Relaxed structures from a DFT study of a Ga dangling bond (backed by two As and one O) near the interface of Al2O3 on cation-terminated In0.5Ga0.5As(001)

They can include metastable forms and reference structures, such as a clean host or a free molecule. Learned potentials proposed many of the starting structures, and made any amorphous part.

A reaction's end (Al58As48Ga28H2In28O98), relaxed in HSE06:
262
Lattice="11.849 0 0 0 11.7451 0 0.4268 0.5867 31.418" pbc="T T T"
In 6.517 5.639 0.028
In 0.5 0.101 0.078
Ga 9.089 3.135 0.083
O 7.875 10.584 0.131
Ga 2.671 3.31 0.233
In 11.427 6.613 0.277
In 6.151 0.056 0.467
Ga 2.932 9.165 0.849
Ga 8.978 9.271 0.845
As 4.404 4.734 1.518
As 7.66 1.812 1.658
As 10.271 4.708 1.653
As 1.701 1.673 1.828
As 1.555 7.472 1.825
As 7.543 7.465 1.751
As 10.566 10.774 1.876
As 4.446 10.625 2.01
In 0.071 3.229 3.113
In 5.949 3.274 3.079
Ga 9.046 0.373 3.217
Ga 3.124 6.088 3.18
Ga 8.909 6.079 3.24
In 6.025 8.969 3.288
In 0.104 9.123 3.315
Ga 3.035 0.355 3.393
As 1.709 4.644 4.625
As 7.66 10.55 4.619
As 4.492 1.808 4.715
As 10.342 1.847 4.701
As 7.541 4.641 4.687
As 4.361 7.597 4.722
As 10.325 7.581 4.67
As 1.705 10.559 4.785
In 6.069 0.259 6.125
In 0.124 6.139 6.108
Ga 8.987 9.087 6.126
In 11.918 0.326 6.154
Ga 3.067 3.233 6.152
Ga 8.955 3.241 6.166
In 6.003 6.151 6.163
Ga 3.057 9.093 6.214
As 7.624 1.748 7.622
As 1.694 1.772 7.618
As 4.417 4.691 7.634
As 10.356 4.698 7.6
As 1.677 7.614 7.626
As 7.604 7.645 7.608
As 4.454 10.57 7.62
As 10.341 10.564 7.601
Ga 3.069 0.295 9.065
Ga 8.993 0.286 9.08
In 6.039 3.232 9.081
In 11.941 3.232 9.09
Ga 3.055 6.162 9.082
Ga 8.993 6.173 9.051
In 6.019 9.1 9.106
In 11.927 9.097 9.073
As 4.443 1.763 10.527
As 1.67 4.732 10.546
As 7.633 4.723 10.541
As 10.357 7.607 10.541
As 1.679 10.574 10.521
As 7.619 10.583 10.547
As 10.365 1.743 10.561
As 4.433 7.599 10.559
Ga 3.079 3.264 11.942
In 6.059 0.342 12.018
In 11.962 0.278 12.044
Ga 9.013 3.257 11.996
Ga 3.02 9.07 11.958
Ga 8.969 9.07 11.965
In 6.056 6.172 12.063
In 11.944 6.175 12.068
As 4.418 10.538 13.348
As 1.729 1.831 13.413
As 10.337 10.489 13.439
As 7.622 1.866 13.482
As 4.427 4.679 13.468
As 10.361 4.69 13.536
As 1.668 7.678 13.537
As 7.654 7.661 13.52
Ga 3.122 0.314 14.753
Ga 8.959 12.01 14.793
Ga 3.073 6.158 14.915
In 6.006 9.182 14.891
In 6.01 3.292 15.038
In 12.048 3.281 14.973
Ga 8.97 6.141 15.023
In 11.812 9.028 15.049
As 10.624 1.443 16.242
As 1.629 10.729 16.199
As 4.549 1.516 16.338
As 7.481 10.798 16.313
As 4.498 7.611 16.364
As 1.796 4.731 16.481
As 7.693 4.651 16.51
As 10.384 7.473 16.65
H 9.719 2.446 16.933
Ga 2.888 9.064 17.409
Ga 8.762 9.129 17.506
Ga 3.087 2.92 17.639
In 6.406 6.48 17.764
In 0.507 0.459 18.063
O 1.523 8.002 18.156
In 6.105 0.424 18.314
In 0.474 6.198 18.274
O 7.37 8.188 18.383
O 1.625 2.146 18.593
Ga 8.862 3.134 18.705
O 7.836 1.439 19.036
O 4.348 3.323 18.965
O 2.815 10.02 19.096
O 8.762 10.158 19.139
O 3.381 6.005 19.52
O 4.334 0.7 19.616
Al 1.37 8.965 19.602
O 5.737 10.257 19.687
O 0.708 4.637 19.751
Al 4.599 4.835 19.792
O 6.08 5.838 19.773
Al 7.227 9.3 19.763
O 11.542 9.371 19.874
O 11.62 11.807 19.94
Al 1.158 2.977 20.077
Al 10.198 10.645 20.148
Al 4.052 10.785 20.15
O 11.804 6.977 20.463
Al 4.377 2.236 20.599
Al 7.994 1.409 20.831
O 11.476 2.513 20.832
O 6.27 2.181 20.962
Al 3.118 6.797 21.001
O 2.295 8.308 20.954
O 2.609 2.943 21.095
O 9.582 0.469 21.174
Al 0.464 5.526 21.238
O 7.218 8.203 21.195
Al 6.221 6.705 21.349
O 4.775 4.024 21.385
Al 11.035 8.348 21.351
O 9.617 9.528 21.42
O 8.582 3.078 21.5
Al 11.43 0.855 21.66
O 3.208 10.613 21.801
Al 6.679 3.682 21.941
Al 10.312 3.286 21.963
O 2.129 5.655 21.989
O 4.575 6.915 21.983
O 7.346 11.902 21.998
O 4.303 1.191 22.203
O 10.976 4.912 22.236
O 1.265 0.924 22.398
Al 3.077 4.085 22.443
O 6.946 5.431 22.357
O 9.925 7.387 22.477
Al 8.52 8.542 22.498
O 0.372 9.037 22.541
Al 2.186 9.239 22.468
Al 5.981 1.084 22.655
Al 9.011 11.477 22.85
Al 2.878 12.084 22.843
O 10.897 11.431 23.052
O 11.026 2.308 23.258
O 6.539 2.691 23.392
Al 10.302 6.031 23.503
O 1.627 3.742 23.619
O 2.914 8.093 23.631
O 4.178 4.75 23.698
O 8.586 9.942 23.68
Al 1.067 2.055 23.804
Al 3.837 6.557 23.803
O 7.628 7.678 23.836
Al 11.842 10.212 23.827
O 8.864 1.155 23.98
Al 7.299 5.98 24.043
O 1.83 10.328 24.064
O 8.972 5.169 24.243
O 6.181 0.464 24.417
O 2.809 1.27 24.381
O 11.777 6.353 24.449
Al 7.357 1.766 24.623
Al 1.209 5.105 24.734
O 5.303 6.806 24.738
Al 10.331 1.682 24.927
Al 8.201 8.925 25.103
Al 2.433 8.97 25.091
O 12.109 1.468 25.249
Al 5.056 4.657 25.248
O 6.817 4.785 25.249
O 11.056 9.549 25.248
O 2.656 5.936 25.252
O 6.381 9.544 25.406
O 9.501 7.556 25.553
Al 8.554 4.144 25.724
Al 11.43 7.764 25.71
O 10.258 3.364 25.8
Al 3.717 1.462 25.899
Al 5.423 8.155 25.898
Al 6.105 11.22 25.89
O 4.638 3.033 25.973
O 7.86 2.521 26.073
O 1.276 8.309 26.208
O 3.755 8.757 26.211
O 9.775 0.501 26.301
O 1.055 4.31 26.317
O 4.604 11.814 26.569
O 8.622 9.695 26.691
Al 10.313 10.505 26.702
Al 0.764 1.054 26.849
O 4.548 5.364 26.907
Al 2.639 5.109 27.021
O 2.417 1.489 27.136
Al 11.444 3.667 27.101
O 11.161 6.572 27.061
Al 9.398 6.655 27.062
O 6.595 7.47 27.085
O 12.123 11.18 27.062
O 6.978 12.056 27.23
O 8.731 5.054 27.261
Al 8.485 1.295 27.394
Al 2.627 8.097 27.592
Al 4.868 3.674 27.739
O 11.574 2.071 27.882
O 1.942 6.458 27.983
Al 7.656 8.841 28.034
Al 5.616 6.337 28.13
O 3.119 3.817 28.211
O 10.849 9.46 28.213
O 4.189 7.566 28.4
O 6.087 9.703 28.443
Al 5.437 12.131 28.369
O 4.93 2.109 28.481
O 8.767 2.685 28.541
O 6.27 4.627 28.48
Al 12.134 6.208 28.454
O 8.886 7.472 28.47
Al 0.396 10.413 28.612
Al 8.009 4.235 28.728
O 11.771 4.498 28.692
O 1.992 9.533 28.678
Al 3.1 1.964 28.767
O 9.261 12.078 28.854
Al 10.622 1.381 29.249
O 3.737 11.914 29.156
Al 5.215 8.565 29.424
Al 10.014 8.482 29.457
O 8.467 9.518 29.506
O 11.466 7.194 29.683
O 11.796 11.76 29.726
O 6.192 7.112 29.753
Al 3.052 10.479 29.757
Al 8.086 11.168 29.788
O 6.531 12.034 29.845
O 1.734 2.131 29.922
Al 0.65 3.533 30.025
O 8.317 4.761 30.445
O 10.9 2.676 30.564
O 4.198 9.379 30.576
H 4.143 3.253 30.679
O 1.5 4.644 31.069
O 10.457 8.798 31.182
O 2.165 10.777 31.242
